Relaxed structures: Pnma NiSi(111) on Fm-3m HfO2(111)

2 cells of NiSi(111) on 7 of HfO2(111), with [1-10] along [1-21]; the film is strained by +3.1% and −1.8% in the plane and −0.3% along its normal. The learned potential PET-MAD placed the film on the substrate, for up to three pairs of terminations. DFT then relaxed up to 6 Å on each side of the interface, with the rest of the substrate held and the rest of the film rigid, and the same atoms of each slab alone.

The interface (49 Hf, 40 Ni, 98 O and 40 Si atoms), relaxed in r2SCAN+rVV10:
227
Lattice="0 6.1702 0 -12.4683 -3.0851 0 0 0 46.08" pbc="T T F"
O -12.466 -1.029 7.097
O -8.904 -1.029 7.097
O -5.342 -1.029 7.097
O -10.685 2.056 7.097
O -7.123 2.056 7.097
O -3.56 2.056 7.097
O -1.779 5.141 7.097
Hf -10.69 -0.006 7.895
Hf -7.128 -0.006 7.895
Hf -3.565 -0.006 7.895
Hf -8.909 3.079 7.895
Hf -5.346 3.079 7.895
Hf -1.784 3.079 7.895
Hf -0.003 6.164 7.895
O -10.686 -2.058 8.628
O -8.905 1.027 8.628
O -5.343 1.027 8.628
O -1.78 1.027 8.628
O -7.124 4.112 8.628
O -3.561 4.112 8.628
O 0.001 4.112 8.628
O -10.687 -0.002 10.029
O -7.125 -0.002 10.029
O -3.562 -0.002 10.029
O -8.906 3.083 10.029
O -5.343 3.083 10.029
O -1.781 3.083 10.029
O 0 6.168 10.029
Hf -10.693 -2.059 10.771
Hf -8.912 1.026 10.771
Hf -5.35 1.026 10.771
Hf -1.787 1.026 10.771
Hf -7.131 4.111 10.771
Hf -3.568 4.111 10.771
Hf -0.006 4.111 10.771
O -8.906 -1.03 11.499
O -5.344 -1.03 11.499
O -10.687 2.055 11.499
O -7.125 2.055 11.499
O -3.563 2.055 11.499
O 0 2.055 11.499
O -1.782 5.14 11.499
O -10.687 -2.057 12.967
O -8.906 1.028 12.967
O -5.343 1.028 12.967
O -1.781 1.028 12.967
O -7.125 4.113 12.967
O -3.562 4.114 12.967
O 0 4.114 12.967
Hf -8.906 -1.028 13.694
Hf -5.343 -1.028 13.694
Hf -10.687 2.057 13.694
Hf -7.125 2.057 13.694
Hf -3.562 2.057 13.694
Hf 0 2.057 13.694
Hf -1.781 5.142 13.694
O -10.687 0 14.421
O -7.125 0 14.421
O -3.562 0 14.421
O 0 0 14.421
O -8.906 3.085 14.421
O -5.343 3.085 14.421
O -1.781 3.085 14.421
O -8.906 -1.028 15.875
O -5.343 -1.028 15.875
O -10.687 2.057 15.875
O -7.125 2.057 15.875
O -3.562 2.057 15.875
O 0 2.057 15.875
O -1.781 5.142 15.875
Hf -10.687 0 16.602
Hf -7.125 0 16.602
Hf -3.562 0 16.602
Hf 0 0 16.602
Hf -8.906 3.085 16.602
Hf -5.343 3.085 16.602
Hf -1.781 3.085 16.602
O -10.687 -2.057 17.33
O -8.906 1.028 17.33
O -5.343 1.028 17.33
O -1.781 1.028 17.33
O -7.125 4.113 17.33
O -3.562 4.114 17.33
O 0 4.114 17.33
O -10.687 0 18.784
O -7.125 0 18.784
O -3.562 0 18.784
O 0 0 18.784
O -8.906 3.085 18.784
O -5.343 3.085 18.784
O -1.781 3.085 18.784
Hf -10.687 -2.057 19.511
Hf -8.906 1.028 19.511
Hf -5.343 1.028 19.511
Hf -1.781 1.028 19.511
Hf -7.125 4.113 19.511
Hf -3.562 4.114 19.511
Hf 0 4.114 19.511
O -8.906 -1.028 20.238
O -5.343 -1.028 20.238
O -10.687 2.057 20.238
O -7.125 2.057 20.238
O -3.562 2.057 20.238
O 0 2.057 20.238
O -1.781 5.142 20.238
O -10.66 -2.006 21.7
O -12.453 0.977 21.686
O -8.931 1.012 21.692
O -5.282 1.018 21.693
O -1.848 1.036 21.745
O -7.132 4.136 21.743
O -3.564 4.099 21.676
Hf -12.462 -1.053 22.44
Hf -8.888 -1.004 22.434
Hf -10.731 2.066 22.419
Hf -7.144 2.075 22.422
Hf -3.56 2.081 22.392
Hf -1.783 5.15 22.447
Hf -5.374 -1.009 22.494
O -12.465 3.071 23.024
O -7.091 0.125 23.122
O -5.288 3.048 23.148
O -8.945 3.055 23.136
O -1.774 3.161 23.172
O -3.646 -0.167 23.332
O -10.688 -0.011 23.261
O -3.457 2.004 24.549
O -8.734 -1.047 24.572
O -0.114 1.958 24.57
O -10.767 2.112 24.597
O -7.133 2.172 24.613
O -1.653 5.2 24.637
O -5.777 -1.26 24.687
Hf -5.21 3.018 25.226
Hf -7.172 0.164 25.347
Hf -9.003 3.12 25.257
Hf -1.774 3.138 25.269
Hf -12.433 -3.049 25.438
Hf -10.691 0.006 25.355
Hf -3.461 -0.02 25.473
O -5.276 0.984 25.843
O -3.566 4.109 25.87
O -10.643 -1.932 25.982
O -8.966 1.077 26.04
O -12.44 0.865 26.076
O -1.835 1.015 26.243
O -7.574 3.802 26.627
Ni -5.608 0.521 27.702
Ni -11.894 1.82 27.69
Ni -8.133 1.237 27.921
Ni -1.703 0.056 28.005
Si -7.597 3.577 28.302
Si -1.434 2.179 28.729
Si -11.054 -2.579 28.782
Si -3.827 -0.283 28.772
Si -10.125 1.088 28.848
Si -4.633 2.183 28.83
Ni -9.328 -1.072 28.901
Ni -3.036 3.747 28.882
Ni -5.507 4.322 29.066
Ni -11.797 -0.361 29.189
Si -7.133 -0.268 29.153
Si -0.895 4.544 29.291
Ni -6.677 2.04 29.84
Ni -9.155 2.814 30.053
Ni -0.473 0.594 30.151
Ni -2.927 1.318 30.257
Si -8.795 -1.085 31.02
Si -2.53 3.571 31.037
Ni -4.111 -0.967 31.143
Ni -10.326 0.626 31.167
Si -5.857 3.691 31.248
Si -4.951 1.266 31.302
Si -11.082 2.864 31.328
Si -12.022 -0.853 31.404
Ni -6.628 -0.263 31.457
Ni -0.366 4.456 31.534
Si -8.162 1.446 31.627
Si -1.996 -0.123 31.732
Ni -7.834 3.661 32.448
Ni -1.592 2.113 32.452
Ni -4.099 2.967 32.684
Ni -10.296 -1.628 32.751
Si -3.738 -0.919 33.414
Si -9.972 0.624 33.414
Ni -5.303 0.723 33.632
Ni -11.537 2.265 33.632
Si -12.292 -1.653 33.843
Si -7.047 -0.77 33.76
Si -6.058 2.974 33.843
Si -0.813 3.858 33.76
Ni -1.569 -0.061 33.972
Ni -7.803 1.482 33.972
Si -3.134 1.582 34.188
Si -9.368 3.125 34.188
Ni -9.03 -0.778 34.911
Ni -2.795 3.85 34.911
Ni -11.501 0.059 35.129
Ni -5.267 4.687 35.129
Si -4.916 0.75 35.912
Si -11.15 2.292 35.912
Ni -0.255 0.859 36.068
Ni -6.489 2.401 36.068
Si -7.267 -1.54 36.263
Si -8.159 0.891 36.272
Si -1.032 3.088 36.263
Si -1.924 5.519 36.272
Ni -2.752 1.585 36.445
Ni -8.986 3.127 36.445
Si -10.593 -1.42 36.577
Si -4.359 3.207 36.577
Ni -3.939 -0.716 37.304
Ni -10.173 0.826 37.304
Ni -6.405 0.107 37.661
Ni -0.171 4.734 37.661
Si -12.246 -2.366 38.406
Si -6.012 2.261 38.406
Ni -1.287 2.511 38.484
Ni -7.521 4.053 38.484
Ni -10.004 -1.583 38.725
Ni -3.77 3.044 38.725
Si -8.44 0.096 38.769
Si -2.851 0.91 38.751
Si -9.085 2.452 38.751
Si -2.205 4.724 38.769
Si -11.617 -0.022 38.904
Si -5.383 4.606 38.904

The strained slab of Pnma NiSi(111) alone (40 Ni and 40 Si atoms), relaxed in r2SCAN+rVV10:
80
Lattice="0 6.1702 0 -12.4683 -3.0851 0 0 0 25.6" pbc="T T F"
Ni -5.884 0.562 7.246
Ni -12.118 2.104 7.246
Ni -2.054 -0.032 7.595
Ni -8.289 1.51 7.595
Si -1.623 2.139 7.93
Si -7.857 3.681 7.93
Si -11.154 -2.386 8.248
Si -4.124 -0.281 8.242
Si -10.358 1.262 8.242
Si -4.92 2.242 8.248
Ni -9.493 -0.873 8.343
Ni -3.259 3.755 8.343
Ni -11.995 -0.263 8.599
Ni -5.761 4.364 8.599
Si -7.342 -0.155 8.705
Si -1.108 4.472 8.705
Ni -0.658 0.627 9.501
Ni -6.893 2.17 9.501
Ni -3.151 1.409 9.648
Ni -9.386 2.952 9.648
Si -9.007 -0.991 10.49
Si -2.773 3.637 10.49
Ni -4.32 -0.848 10.61
Ni -10.555 0.694 10.611
Si -12.279 -0.803 10.802
Si -5.122 1.384 10.793
Si -11.356 2.926 10.793
Si -6.045 3.825 10.802
Ni -6.832 -0.124 10.965
Ni -0.598 4.503 10.965
Si -2.188 -0.019 11.147
Si -8.422 1.523 11.147
Ni -1.821 2.213 11.932
Ni -8.055 3.755 11.932
Ni -10.531 -1.557 12.185
Ni -4.297 3.071 12.185
Si -3.954 -0.833 12.881
Si -10.188 0.709 12.881
Ni -5.519 0.808 13.099
Ni -11.753 2.351 13.099
Si -7.263 -0.684 13.227
Si -1.029 3.943 13.227
Si -0.04 1.517 13.31
Si -6.274 3.06 13.31
Ni -1.785 0.025 13.44
Ni -8.019 1.567 13.44
Si -3.35 1.668 13.655
Si -9.584 3.21 13.655
Ni -9.246 -0.692 14.378
Ni -3.011 3.935 14.378
Ni -11.717 0.145 14.596
Ni -5.483 4.772 14.596
Si -5.132 0.836 15.38
Si -11.366 2.378 15.38
Ni -0.471 0.944 15.535
Ni -6.705 2.487 15.535
Si -7.483 -1.454 15.731
Si -8.375 0.976 15.739
Si -1.249 3.173 15.731
Si -2.14 5.604 15.739
Ni -2.969 1.67 15.912
Ni -9.203 3.213 15.912
Si -10.809 -1.335 16.045
Si -4.575 3.293 16.045
Ni -4.155 -0.631 16.771
Ni -10.389 0.912 16.771
Ni -6.621 0.192 17.129
Ni -0.387 4.82 17.129
Si -12.462 -2.281 17.873
Si -6.228 2.347 17.873
Ni -1.503 2.596 17.951
Ni -7.737 4.139 17.951
Ni -10.22 -1.498 18.192
Si -8.656 0.182 18.236
Si -3.067 0.995 18.218
Si -9.301 2.538 18.218
Ni -3.986 3.13 18.192
Si -2.422 4.809 18.236
Si -11.834 0.064 18.371
Si -5.599 4.691 18.371

The interface (49 Hf, 40 Ni, 98 O and 40 Si atoms), relaxed in r2SCAN+rVV10:
227
Lattice="0 6.1702 0 -12.4683 -3.0851 0 0 0 46.08" pbc="T T F"
O -12.466 -1.029 6.878
O -8.904 -1.029 6.878
O -5.342 -1.029 6.878
O -10.685 2.056 6.878
O -7.123 2.056 6.878
O -3.56 2.056 6.878
O -1.779 5.141 6.878
Hf -10.69 -0.006 7.676
Hf -7.128 -0.006 7.676
Hf -3.565 -0.006 7.676
Hf -8.909 3.079 7.676
Hf -5.346 3.079 7.676
Hf -1.784 3.079 7.676
Hf -0.003 6.164 7.676
O -10.686 -2.058 8.409
O -8.905 1.027 8.409
O -5.343 1.027 8.409
O -1.78 1.027 8.409
O -7.124 4.112 8.409
O -3.561 4.112 8.409
O 0.001 4.112 8.409
O -10.687 -0.002 9.81
O -7.125 -0.002 9.81
O -3.562 -0.002 9.81
O -8.906 3.083 9.81
O -5.343 3.083 9.81
O -1.781 3.083 9.81
O 0 6.168 9.81
Hf -10.693 -2.059 10.552
Hf -8.912 1.026 10.552
Hf -5.35 1.026 10.552
Hf -1.787 1.026 10.552
Hf -7.131 4.111 10.552
Hf -3.568 4.111 10.552
Hf -0.006 4.111 10.552
O -8.906 -1.03 11.28
O -5.344 -1.03 11.28
O -10.687 2.055 11.28
O -7.125 2.055 11.28
O -3.563 2.055 11.28
O 0 2.055 11.28
O -1.782 5.14 11.28
O -10.687 -2.057 12.747
O -8.906 1.028 12.747
O -5.343 1.028 12.747
O -1.781 1.028 12.747
O -7.125 4.113 12.747
O -3.562 4.114 12.747
O 0 4.114 12.747
Hf -8.906 -1.028 13.474
Hf -5.343 -1.028 13.474
Hf -10.687 2.057 13.474
Hf -7.125 2.057 13.474
Hf -3.562 2.057 13.474
Hf 0 2.057 13.474
Hf -1.781 5.142 13.474
O -10.687 0 14.201
O -7.125 0 14.201
O -3.562 0 14.201
O 0 0 14.201
O -8.906 3.085 14.201
O -5.343 3.085 14.201
O -1.781 3.085 14.201
O -8.906 -1.028 15.656
O -5.343 -1.028 15.656
O -10.687 2.057 15.656
O -7.125 2.057 15.656
O -3.562 2.057 15.656
O 0 2.057 15.656
O -1.781 5.142 15.656
Hf -10.687 0 16.383
Hf -7.125 0 16.383
Hf -3.562 0 16.383
Hf 0 0 16.383
Hf -8.906 3.085 16.383
Hf -5.343 3.085 16.383
Hf -1.781 3.085 16.383
O -10.687 -2.057 17.11
O -8.906 1.028 17.11
O -5.343 1.028 17.11
O -1.781 1.028 17.11
O -7.125 4.113 17.11
O -3.562 4.114 17.11
O 0 4.114 17.11
O -10.687 0 18.564
O -7.125 0 18.564
O -3.562 0 18.564
O 0 0 18.564
O -8.906 3.085 18.564
O -5.343 3.085 18.564
O -1.781 3.085 18.564
Hf -10.687 -2.057 19.292
Hf -8.906 1.028 19.292
Hf -5.343 1.028 19.292
Hf -1.781 1.028 19.292
Hf -7.125 4.113 19.292
Hf -3.562 4.114 19.292
Hf 0 4.114 19.292
O -8.906 -1.028 20.019
O -5.343 -1.028 20.019
O -10.687 2.057 20.019
O -7.125 2.057 20.019
O -3.562 2.057 20.019
O 0 2.057 20.019
O -1.781 5.142 20.019
O -5.357 0.969 21.421
O -1.773 0.956 21.396
O -10.697 -2.087 21.473
O -8.971 0.96 21.5
O -3.617 4.242 21.524
O -12.391 1.123 21.551
O -7.097 4.154 21.557
Hf -3.49 2.112 22.134
Hf -5.372 -0.974 22.199
Hf -10.637 2.059 22.186
Hf -7.12 2.063 22.227
Hf -0.011 2.116 22.169
Hf -1.786 5.143 22.239
Hf -8.886 -1.068 22.353
O -1.775 3.069 22.607
O -5.294 2.92 22.9
O -8.956 3.002 22.899
O -7.118 0.133 23.001
O -3.528 0.189 23.007
O -0.116 0.232 23.049
O -10.654 -0.189 23.159
O -5.259 -1.162 24.305
O -8.259 -1.454 24.428
O -10.901 2.055 24.352
O -1.805 5.007 24.373
O -7.13 2.191 24.456
O -3.356 2.31 24.598
O -0.302 2.351 24.664
Hf -3.58 0.103 25.039
Hf -5.309 3.027 25.007
Hf -0.026 0.231 25.058
Hf -9.048 2.968 25.139
Hf -7.118 0.085 25.157
Hf -10.892 0.134 25.333
O -9.002 0.843 25.341
O -10.697 -1.913 25.462
O -5.296 0.977 25.607
Hf -1.86 3.266 25.631
O -1.86 0.776 26.151
O -0.015 4.568 26.188
O -3.528 4.588 26.263
O -6.461 3.858 26.43
Si -2.29 0.952 27.893
Si -12.392 1.384 27.912
Si -6.24 3.108 27.922
Si -9.329 2.973 27.993
Si -3.335 4.521 28
Si -8.62 -0.809 28.15
Ni -7.766 1.3 28.109
Ni -1.645 3.021 28.244
Si -11.916 -0.992 28.375
Si -5.563 0.582 28.419
Ni -10.318 0.685 28.409
Ni -4.078 2.324 28.385
Ni -11.393 3.062 29.101
Ni -1.522 5.421 29.224
Ni -5.163 4.599 29.293
Ni -7.657 3.732 29.579
Si -7.245 1.497 30.279
Ni -8.852 -0.107 30.426
Ni -2.58 1.428 30.381
Si -1.042 3.108 30.354
Si -9.692 -2.343 30.557
Si -3.365 -0.799 30.621
Si -10.591 1.421 30.578
Si -4.292 2.923 30.614
Ni -11.351 -0.807 30.698
Ni -5.092 0.705 30.736
Si -0.431 0.551 30.857
Si -6.686 -0.945 30.958
Ni -6.326 2.975 31.732
Ni -0.099 4.526 31.767
Ni -8.809 2.154 31.923
Ni -2.57 3.657 32.021
Si -2.201 1.377 32.643
Si -8.453 -0.147 32.675
Ni -10.025 -1.778 32.891
Ni -3.791 -0.236 32.891
Si -11.77 -0.286 33.02
Si -5.535 1.257 33.02
Si -10.78 2.14 33.102
Si -4.546 3.683 33.102
Ni -6.291 -0.995 33.232
Ni -0.057 0.548 33.232
Si -7.856 3.533 33.448
Si -1.622 5.075 33.448
Ni -7.519 1.275 34.141
Ni -1.285 2.817 34.141
Ni -9.995 0.418 34.402
Ni -3.761 1.961 34.402
Si -9.62 -1.81 35.166
Si -3.386 -0.267 35.166
Ni -11.208 2.713 35.369
Ni -4.973 4.255 35.369
Si -6.686 -0.408 35.523
Si -12.009 0.494 35.498
Si -0.452 1.135 35.523
Si -5.775 2.036 35.498
Ni -7.484 3.531 35.704
Ni -1.25 5.074 35.704
Si -9.048 1.858 35.832
Si -2.813 3.4 35.832
Ni -8.656 -0.371 36.66
Ni -2.422 1.172 36.66
Ni -11.14 -1.136 36.787
Ni -4.906 0.406 36.787
Si -10.7 2.718 37.63
Si -4.466 4.261 37.63
Ni -12.273 1.062 37.707
Ni -6.039 2.604 37.707
Si -6.886 0.466 38.013
Ni -8.532 2.009 37.989
Si -0.652 2.009 38.013
Ni -2.298 3.552 37.989
Si -7.654 4.147 38.053
Si -1.42 5.689 38.053
Si -10.169 0.364 38.35
Si -3.935 1.907 38.35
Ni -9.713 -1.788 38.709
Ni -3.478 -0.246 38.709
Ni -12.16 -2.71 39.101
Ni -5.926 -1.168 39.101

The strained slab of Pnma NiSi(111) alone (40 Ni and 40 Si atoms), relaxed in r2SCAN+rVV10:
80
Lattice="0 6.1702 0 -12.4683 -3.0851 0 0 0 25.6" pbc="T T F"
Si -12.449 1.367 7.2
Si -6.215 2.909 7.2
Si -9.4 3.045 7.342
Si -3.167 4.588 7.342
Si -8.72 -0.741 7.398
Si -2.486 0.802 7.398
Ni -7.854 1.381 7.425
Ni -1.62 2.924 7.425
Si -11.871 -0.987 7.664
Si -5.637 0.556 7.664
Ni -10.331 0.807 7.683
Ni -4.096 2.349 7.683
Ni -11.43 3.056 8.453
Ni -5.196 4.599 8.453
Ni -7.662 3.764 8.817
Ni -1.428 5.307 8.817
Si -7.265 1.521 9.548
Si -1.031 3.063 9.548
Ni -8.867 -0.118 9.722
Ni -2.633 1.425 9.722
Si -9.675 -2.354 9.852
Si -3.441 -0.811 9.852
Si -10.585 1.401 9.86
Si -4.351 2.943 9.86
Ni -11.354 -0.826 10.025
Ni -5.119 0.716 10.025
Si -6.685 -0.94 10.201
Si -0.451 0.602 10.201
Ni -6.342 2.988 11.013
Ni -0.107 4.53 11.013
Ni -8.812 2.14 11.227
Ni -2.578 3.683 11.227
Si -8.451 -0.145 11.953
Si -2.217 1.398 11.953
Ni -10.032 -1.765 12.161
Ni -3.798 -0.222 12.161
Si -11.776 -0.272 12.29
Si -5.542 1.27 12.29
Si -10.787 2.154 12.373
Si -4.553 3.696 12.373
Ni -6.298 -0.981 12.502
Ni -0.064 0.561 12.502
Si -7.863 3.546 12.718
Si -1.629 5.089 12.718
Ni -7.526 1.288 13.411
Ni -1.292 2.831 13.411
Ni -10.002 0.432 13.673
Ni -3.768 1.974 13.673
Si -9.627 -1.796 14.436
Si -3.393 -0.254 14.436
Ni -11.214 2.726 14.639
Ni -4.98 4.269 14.639
Si -6.692 -0.394 14.793
Si -12.016 0.507 14.768
Si -0.458 1.148 14.793
Si -5.782 2.05 14.768
Ni -7.491 3.545 14.974
Ni -1.257 5.087 14.974
Si -9.055 1.871 15.102
Si -2.82 3.414 15.102
Ni -8.663 -0.357 15.93
Ni -2.429 1.185 15.93
Ni -11.147 -1.123 16.057
Ni -4.913 0.42 16.057
Si -10.707 2.732 16.901
Si -4.473 4.274 16.901
Ni -12.28 1.076 16.977
Ni -6.045 2.618 16.977
Si -6.893 0.48 17.283
Ni -8.539 2.023 17.259
Si -0.658 2.022 17.283
Ni -2.305 3.565 17.259
Si -7.661 4.16 17.323
Si -1.427 5.703 17.323
Si -10.176 0.378 17.62
Si -3.942 1.921 17.62
Ni -9.72 -1.775 17.98
Ni -3.485 -0.232 17.98
Ni -12.167 -2.696 18.371
Ni -5.933 -1.154 18.371

The interface (49 Hf, 40 Ni, 98 O and 40 Si atoms), relaxed in r2SCAN+rVV10:
227
Lattice="0 6.1702 0 -12.4683 -3.0851 0 0 0 46.08" pbc="T T F"
O -12.466 -1.029 7.078
O -8.904 -1.029 7.078
O -5.342 -1.029 7.078
O -10.685 2.056 7.078
O -7.123 2.056 7.078
O -3.56 2.056 7.078
O -1.779 5.141 7.078
Hf -10.69 -0.006 7.877
Hf -7.128 -0.006 7.877
Hf -3.565 -0.006 7.877
Hf -8.909 3.079 7.877
Hf -5.346 3.079 7.877
Hf -1.784 3.079 7.877
Hf -0.003 6.164 7.877
O -10.686 -2.058 8.609
O -8.905 1.027 8.609
O -5.343 1.027 8.609
O -1.78 1.027 8.609
O -7.124 4.112 8.609
O -3.561 4.112 8.609
O 0.001 4.112 8.609
O -10.687 -0.002 10.011
O -7.125 -0.002 10.011
O -3.562 -0.002 10.011
O -8.906 3.083 10.011
O -5.343 3.083 10.011
O -1.781 3.083 10.011
O 0 6.168 10.011
Hf -10.693 -2.059 10.753
Hf -8.912 1.026 10.753
Hf -5.35 1.026 10.753
Hf -1.787 1.026 10.753
Hf -7.131 4.111 10.753
Hf -3.568 4.111 10.753
Hf -0.006 4.111 10.753
O -8.906 -1.03 11.48
O -5.344 -1.03 11.48
O -10.687 2.055 11.48
O -7.125 2.055 11.48
O -3.563 2.055 11.48
O 0 2.055 11.48
O -1.782 5.14 11.48
O -10.687 -2.057 12.948
O -8.906 1.028 12.948
O -5.343 1.028 12.948
O -1.781 1.028 12.948
O -7.125 4.113 12.948
O -3.562 4.114 12.948
O 0 4.114 12.948
Hf -8.906 -1.028 13.675
Hf -5.343 -1.028 13.675
Hf -10.687 2.057 13.675
Hf -7.125 2.057 13.675
Hf -3.562 2.057 13.675
Hf 0 2.057 13.675
Hf -1.781 5.142 13.675
O -10.687 0 14.402
O -7.125 0 14.402
O -3.562 0 14.402
O 0 0 14.402
O -8.906 3.085 14.402
O -5.343 3.085 14.402
O -1.781 3.085 14.402
O -8.906 -1.028 15.857
O -5.343 -1.028 15.857
O -10.687 2.057 15.857
O -7.125 2.057 15.857
O -3.562 2.057 15.857
O 0 2.057 15.857
O -1.781 5.142 15.857
Hf -10.687 0 16.584
Hf -7.125 0 16.584
Hf -3.562 0 16.584
Hf 0 0 16.584
Hf -8.906 3.085 16.584
Hf -5.343 3.085 16.584
Hf -1.781 3.085 16.584
O -10.687 -2.057 17.311
O -8.906 1.028 17.311
O -5.343 1.028 17.311
O -1.781 1.028 17.311
O -7.125 4.113 17.311
O -3.562 4.114 17.311
O 0 4.114 17.311
O -10.687 0 18.765
O -7.125 0 18.765
O -3.562 0 18.765
O 0 0 18.765
O -8.906 3.085 18.765
O -5.343 3.085 18.765
O -1.781 3.085 18.765
Hf -10.687 -2.057 19.492
Hf -8.906 1.028 19.492
Hf -5.343 1.028 19.492
Hf -1.781 1.028 19.492
Hf -7.125 4.113 19.492
Hf -3.562 4.114 19.492
Hf 0 4.114 19.492
O -8.906 -1.028 20.219
O -5.343 -1.028 20.219
O -10.687 2.057 20.219
O -7.125 2.057 20.219
O -3.562 2.057 20.219
O 0 2.057 20.219
O -1.781 5.142 20.219
O -8.912 0.935 21.648
O -0.002 4.062 21.635
O -10.732 -1.938 21.733
O -5.342 0.994 21.692
O -1.757 1.114 21.738
O -3.582 4.089 21.658
O -7.08 4.154 21.708
Hf -8.894 -1.066 22.438
Hf -5.317 -1.054 22.383
Hf -7.156 2.041 22.42
Hf -10.65 2.1 22.401
Hf -3.579 2.068 22.426
Hf -0.013 2.103 22.423
Hf -1.738 5.186 22.409
O -8.9 3.03 22.889
O -3.534 -0.042 23.108
O -12.429 2.987 23.102
O -7.191 0.029 23.227
O -5.313 3.018 23.176
O -1.798 3.273 23.225
O -10.719 0.156 23.282
O -5.323 -1.043 24.494
O -0.165 1.954 24.55
O -9.033 -1.264 24.601
O -3.41 1.976 24.554
O -7.183 2.18 24.587
O -10.59 2.378 24.705
O -1.737 5.361 24.7
Hf -3.618 -0.027 25.235
Hf -12.396 -3.049 25.317
Hf -7.143 -0.061 25.308
Hf -10.644 0.113 25.321
Hf -5.325 3.128 25.337
Hf -1.812 3.188 25.317
Hf -8.732 3.023 25.555
O -5.389 1.016 25.84
O -8.894 0.909 25.881
O -3.552 4.119 25.905
O -12.396 1.034 25.958
O -7.001 4.197 26.044
O -10.983 -1.685 26.398
O -2.018 1.173 26.509
Ni -5.486 0.634 27.74
Ni -11.861 1.929 27.736
Si -11.175 -1.916 28.09
Si -2.039 1.299 28.23
Si -4.988 2.799 28.317
Si -8.328 2.781 28.39
Ni -6.628 4.402 28.473
Si -7.58 0.365 28.557
Ni -0.401 2.8 28.645
Si -1.414 4.888 28.589
Si -4.345 -1.002 28.785
Ni -9.117 -1.216 28.902
Si -10.625 0.454 28.872
Ni -2.901 3.358 28.905
Ni -3.954 1.154 29.63
Ni -10.284 2.705 29.613
Ni -0.309 0.411 29.653
Ni -6.499 1.97 29.865
Si -6.117 4.215 30.622
Si -12.351 -0.439 30.731
Ni -7.693 -0.31 30.881
Ni -1.461 4.309 30.878
Si -9.418 -1.836 31.031
Si -2.202 0.379 30.989
Si -8.505 1.921 30.955
Si -3.165 2.782 31.06
Ni -3.947 5.049 31.125
Ni -10.191 0.398 31.172
Si -5.528 0.521 31.338
Si -11.787 2.08 31.309
Ni -11.413 -1.886 32.136
Ni -5.186 2.776 32.122
Ni -1.411 2.062 32.408
Ni -7.649 3.602 32.351
Si -7.304 -0.29 33.088
Si -1.069 4.338 33.088
Ni -2.634 -0.191 33.306
Ni -8.868 1.351 33.306
Si -10.612 -0.141 33.434
Si -4.378 4.487 33.434
Si -3.389 2.061 33.517
Si -9.623 3.603 33.517
Ni -5.134 0.568 33.647
Ni -11.368 2.111 33.647
Si -0.465 0.668 33.862
Si -6.699 2.211 33.862
Ni -0.132 2.929 34.568
Ni -6.366 4.472 34.568
Ni -8.836 -0.858 34.815
Ni -2.602 3.77 34.815
Si -2.225 -0.164 35.572
Si -8.459 1.379 35.572
Ni -3.809 1.484 35.779
Ni -10.043 3.026 35.779
Si -10.85 -0.932 35.901
Si -5.494 -0.027 35.927
Si -11.728 1.516 35.927
Si -4.615 3.696 35.901
Ni -0.079 0.652 36.125
Ni -6.313 2.195 36.125
Si -1.671 2.306 36.266
Si -7.905 3.848 36.266
Ni -7.491 -0.113 36.974
Ni -1.257 4.514 36.974
Ni -3.733 -0.859 37.217
Ni -9.967 0.684 37.217
Ni -11.053 -1.506 38.132
Si -3.351 1.388 38.098
Si -9.585 2.931 38.098
Ni -4.819 3.122 38.132
Si -5.741 -0.893 38.379
Si -11.975 0.649 38.379
Ni -1.087 2.076 38.396
Ni -7.321 3.618 38.396
Si -6.272 1.464 38.508
Si -0.038 6.092 38.508
Si -8.918 -0.882 38.697
Si -2.684 3.746 38.697
Ni -2.162 -0.248 38.986
Ni -8.396 1.295 38.986

The strained slab of Pnma NiSi(111) alone (40 Ni and 40 Si atoms), relaxed in r2SCAN+rVV10:
80
Lattice="0 6.1702 0 -12.4683 -3.0851 0 0 0 25.6" pbc="T T F"
Ni -5.534 0.557 7.226
Ni -11.768 2.1 7.227
Si -11.241 -1.895 7.508
Si -5.008 2.732 7.507
Si -7.644 0.34 7.768
Si -1.974 1.187 7.841
Si -8.209 2.73 7.842
Si -1.41 4.967 7.767
Ni -0.38 2.829 7.876
Ni -6.614 4.371 7.877
Ni -9.123 -1.288 8.123
Si -10.592 0.454 8.144
Ni -2.889 3.339 8.122
Si -4.357 5.081 8.144
Ni -3.976 1.157 9.017
Ni -10.21 2.7 9.018
Ni -0.215 0.441 9.257
Ni -6.449 1.984 9.258
Si -12.298 -0.43 10
Si -6.063 4.198 10
Ni -7.649 -0.318 10.153
Ni -1.415 4.309 10.154
Si -9.361 -1.816 10.341
Si -2.213 0.372 10.336
Si -8.447 1.914 10.336
Si -3.127 2.812 10.34
Ni -10.153 0.411 10.493
Ni -3.918 5.039 10.494
Si -5.501 0.511 10.683
Si -11.736 2.053 10.683
Ni -11.361 -1.871 11.47
Ni -5.127 2.757 11.471
Ni -1.364 2.061 11.707
Ni -7.598 3.604 11.707
Si -7.258 -0.302 12.414
Si -1.024 4.326 12.414
Ni -2.589 -0.203 12.631
Ni -8.823 1.34 12.631
Si -10.567 -0.153 12.76
Si -3.344 2.049 12.842
Si -9.578 3.591 12.842
Si -4.333 4.475 12.76
Ni -5.089 0.556 12.972
Ni -11.323 2.099 12.972
Si -0.42 0.656 13.188
Si -6.654 2.199 13.188
Ni -0.087 2.917 13.893
Ni -6.321 4.46 13.893
Ni -8.791 -0.87 14.14
Ni -2.557 3.758 14.14
Si -2.179 -0.175 14.898
Si -8.414 1.367 14.898
Ni -3.764 1.472 15.104
Ni -9.998 3.015 15.104
Si -10.805 -0.944 15.226
Si -4.57 3.684 15.226
Si -5.449 -0.039 15.252
Si -11.683 1.504 15.252
Ni -0.034 0.641 15.451
Ni -6.268 2.183 15.451
Si -1.626 2.294 15.591
Si -7.86 3.836 15.591
Ni -7.446 -0.125 16.299
Ni -1.212 4.503 16.299
Ni -3.688 -0.87 16.542
Ni -9.922 0.672 16.542
Si -3.306 1.377 17.423
Si -9.54 2.919 17.423
Ni -11.008 -1.518 17.457
Ni -4.774 3.11 17.457
Si -5.696 -0.905 17.704
Si -11.93 0.638 17.704
Ni -1.042 2.064 17.721
Ni -7.276 3.607 17.721
Si -6.227 1.453 17.833
Si -12.461 2.995 17.833
Si -8.873 -0.894 18.023
Si -2.639 3.734 18.023
Ni -2.116 -0.26 18.311
Ni -8.351 1.283 18.311
